Relaxed structures from a DFT study of HCN adsorbed on Al/Co-terminated CoAl(110)

They can include metastable forms and reference structures, such as a clean host or a free molecule. Learned potentials proposed many of the starting structures, and made any amorphous part.

A slab (Al32CCo32HN), relaxed in rev-vdW-DF2 with the first 32 atoms held:
67
Lattice="9.8332 0 0 -3.2777 9.2708 0 0 0 22.5" pbc="T T F"
Al 0 0 6
Co 2.458 0 6
Al 4.917 0 6
Co 7.375 0 6
Co -0.819 2.318 6
Al 1.639 2.318 6
Co 4.097 2.318 6
Al 6.555 2.318 6
Al -1.639 4.635 6
Co 0.819 4.635 6
Al 3.278 4.635 6
Co 5.736 4.635 6
Co -2.458 6.953 6
Al 0 6.953 6
Co 2.458 6.953 6
Al 4.917 6.953 6
Co 0.819 1.159 8.007
Al 3.278 1.159 8.007
Co 5.736 1.159 8.007
Al 8.194 1.159 8.007
Al 0 3.477 8.007
Co 2.458 3.477 8.007
Al 4.917 3.477 8.007
Co 7.375 3.477 8.007
Co -0.819 5.794 8.007
Al 1.639 5.794 8.007
Co 4.097 5.794 8.007
Al 6.555 5.794 8.007
Al -1.639 8.112 8.007
Co 0.819 8.112 8.007
Al 3.278 8.112 8.007
Co 5.736 8.112 8.007
Co 2.444 0.004 9.994
Al 4.899 0.013 10.013
Co -0.812 2.306 9.996
Al 1.638 2.319 10.011
Co 4.088 2.329 9.994
Al 6.552 2.318 9.985
Al -1.62 4.622 10.019
Co 0.833 4.633 9.996
Al 3.283 4.642 10.044
Co 5.734 4.653 10.036
Co 2.463 6.95 10.012
Co 7.358 6.949 10.036
Al -0.002 6.957 9.985
Al 4.914 6.955 9.986
Co 4.102 9.268 10.012
Al 6.551 9.264 10.044
Co 5.741 1.215 11.921
Co 7.368 3.388 11.916
Co -0.739 5.83 11.916
Co 0.768 8.088 11.921
Co 0.835 1.18 11.954
Co 2.443 3.454 11.954
Co 4.143 5.925 12.018
Co 5.628 8.026 12.018
Al 3.296 1.146 12.133
Al 8.205 1.127 12.14
Al -0.02 3.491 12.133
Al 4.904 3.498 12.12
Al 1.672 5.795 12.14
Al -1.663 8.116 12.12
Al 3.147 8.204 12.075
Al 6.76 5.65 12.174
N 5.553 6.505 13.301
C 4.493 7.252 13.498
H 4.115 7.52 14.496

A slab (Al32CCo32HN), relaxed in rev-vdW-DF2 with the first 32 atoms held:
67
Lattice="9.8332 0 0 -3.2777 9.2708 0 0 0 22.5" pbc="T T F"
Al 0 0 6
Co 2.458 0 6
Al 4.917 0 6
Co 7.375 0 6
Co -0.819 2.318 6
Al 1.639 2.318 6
Co 4.097 2.318 6
Al 6.555 2.318 6
Al -1.639 4.635 6
Co 0.819 4.635 6
Al 3.278 4.635 6
Co 5.736 4.635 6
Co -2.458 6.953 6
Al 0 6.953 6
Co 2.458 6.953 6
Al 4.917 6.953 6
Co 0.819 1.159 8.007
Al 3.278 1.159 8.007
Co 5.736 1.159 8.007
Al 8.194 1.159 8.007
Al 0 3.477 8.007
Co 2.458 3.477 8.007
Al 4.917 3.477 8.007
Co 7.375 3.477 8.007
Co -0.819 5.794 8.007
Al 1.639 5.794 8.007
Co 4.097 5.794 8.007
Al 6.555 5.794 8.007
Al -1.639 8.112 8.007
Co 0.819 8.112 8.007
Al 3.278 8.112 8.007
Co 5.736 8.112 8.007
Al 0.004 0.01 10.027
Co 2.452 0.003 9.995
Al 4.907 0.005 10.012
Co -0.817 2.317 9.997
Al 1.638 2.322 10.016
Co 4.092 2.323 9.992
Al 6.555 2.316 10.002
Al -1.627 4.628 10.007
Co 0.826 4.637 9.997
Al 3.28 4.639 10.032
Co 5.728 4.646 10.014
Co 2.466 6.94 10.015
Al -0.004 6.953 10.003
Al 4.916 6.954 10.021
Co 7.354 6.951 10.018
Co 4.108 9.264 10.009
Co 0.82 1.186 11.948
Co 5.723 1.188 11.931
Co 2.447 3.478 11.943
Co 7.363 3.457 11.921
Co -0.813 5.814 11.927
Co 0.775 8.112 11.933
Co 5.699 8.193 12.043
Al 3.273 1.161 12.139
Al 8.178 1.188 12.147
Al -0.018 3.497 12.141
Al 4.911 3.465 12.101
Al 6.637 5.714 12.101
Al 1.617 5.801 12.137
Co 4.107 5.888 12.066
Al -1.656 8.114 12.105
Al 3.173 8.183 12.079
N 5.148 6.549 13.403
C 5.899 7.511 13.785
H 6.292 7.691 14.793
